Relaxed structures: SrFI on PtTeS

In the stack, the two sheets are strained by up to about 3% to share a cell.

The stack (F22I22Pt16S16Sr22Te16), relaxed in r2SCAN+rVV10:
114
Lattice="13.4294 0 0 4.0814 14.5413 0 0 0 26.1911" pbc="T T F"
Te 5.685 0.29 7
Te 9.299 1.2 7.001
Te 12.91 2.111 7
Te 3.095 3.02 6.999
Te 6.706 3.929 6.994
Te 10.32 4.837 6.992
Te 13.932 5.746 6.991
Te 4.117 6.654 6.995
Te 7.728 7.564 6.998
Te 11.341 8.473 7.001
Te 14.952 9.384 7.002
Te 5.136 10.292 7.003
Te 8.747 11.201 7.003
Te 12.36 12.107 7.002
Te 15.971 13.015 7.001
Te 6.155 13.922 7
Pt 13.427 0.003 8.443
Pt 3.61 0.911 8.444
Pt 7.223 1.821 8.441
Pt 10.836 2.73 8.444
Pt 14.448 3.64 8.441
Pt 4.632 4.547 8.443
Pt 8.245 5.455 8.437
Pt 11.859 6.362 8.438
Pt 2.041 7.271 8.437
Pt 5.653 8.181 8.443
Pt 9.265 9.091 8.445
Pt 12.878 9.998 8.45
Pt 10.285 12.726 8.45
Pt 13.897 13.635 8.449
Pt 3.06 10.908 8.45
Pt 6.673 11.816 8.452
S 11.355 0.625 9.648
S 1.531 1.53 9.646
S 5.145 2.433 9.649
S 6.184 6.066 9.646
S 9.792 6.972 9.641
S 13.402 7.878 9.643
S 8.757 3.34 9.654
S 12.377 4.248 9.656
S 2.565 5.159 9.653
S 3.578 8.787 9.651
S 7.191 9.697 9.659
S 10.803 10.609 9.664
S 14.42 11.517 9.666
S 4.603 12.43 9.665
S 8.217 13.342 9.661
S 11.825 14.256 9.655
I 2.335 0.825 13.204
I 6.371 2.151 13.199
I 10.399 3.474 13.192
I 14.423 4.796 13.192
I 5.021 6.119 13.2
I 9.056 7.445 13.209
I 13.095 8.771 13.208
I 3.704 10.092 13.198
I 7.737 11.408 13.191
I 11.77 12.723 13.193
I 15.807 14.043 13.201
Sr 9.041 0.83 14.838
Sr 13.075 2.153 14.839
Sr 3.679 3.474 14.839
Sr 7.713 4.796 14.839
Sr 11.747 6.118 14.839
Sr 2.35 7.441 14.839
Sr 6.384 8.764 14.838
Sr 10.417 10.086 14.837
Sr 14.452 11.407 14.837
Sr 5.056 12.727 14.837
Sr 9.089 14.049 14.837
F 0.308 0.171 16.198
F 7.023 0.17 16.192
F 4.343 1.493 16.199
F 11.057 1.492 16.192
F 1.662 2.813 16.192
F 8.378 2.814 16.199
F 5.698 4.136 16.191
F 12.413 4.136 16.198
F 3.015 5.457 16.198
F 9.731 5.456 16.191
F 7.047 6.777 16.198
F 13.763 6.777 16.191
F 4.366 8.103 16.192
F 11.081 8.102 16.198
F 8.4 9.424 16.192
F 15.115 9.423 16.197
F 5.721 10.746 16.197
F 12.435 10.746 16.192
F 9.753 12.065 16.198
F 16.468 12.065 16.193
F 7.073 13.39 16.191
F 13.786 13.391 16.198
Sr 2.327 0.83 17.533
Sr 6.36 2.153 17.534
Sr 10.394 3.474 17.534
Sr 14.428 4.796 17.534
Sr 5.032 6.119 17.533
Sr 9.065 7.441 17.533
Sr 13.099 8.763 17.533
Sr 3.703 10.085 17.533
Sr 7.737 11.407 17.533
Sr 11.771 12.728 17.533
Sr 15.804 14.049 17.533
I 9.041 0.831 19.192
I 13.075 2.153 19.192
I 3.679 3.475 19.192
I 7.713 4.797 19.192
I 11.746 6.119 19.192
I 2.35 7.44 19.192
I 6.384 8.763 19.192
I 10.418 10.084 19.192
I 14.451 11.406 19.192
I 5.056 12.728 19.192
I 9.089 14.05 19.192
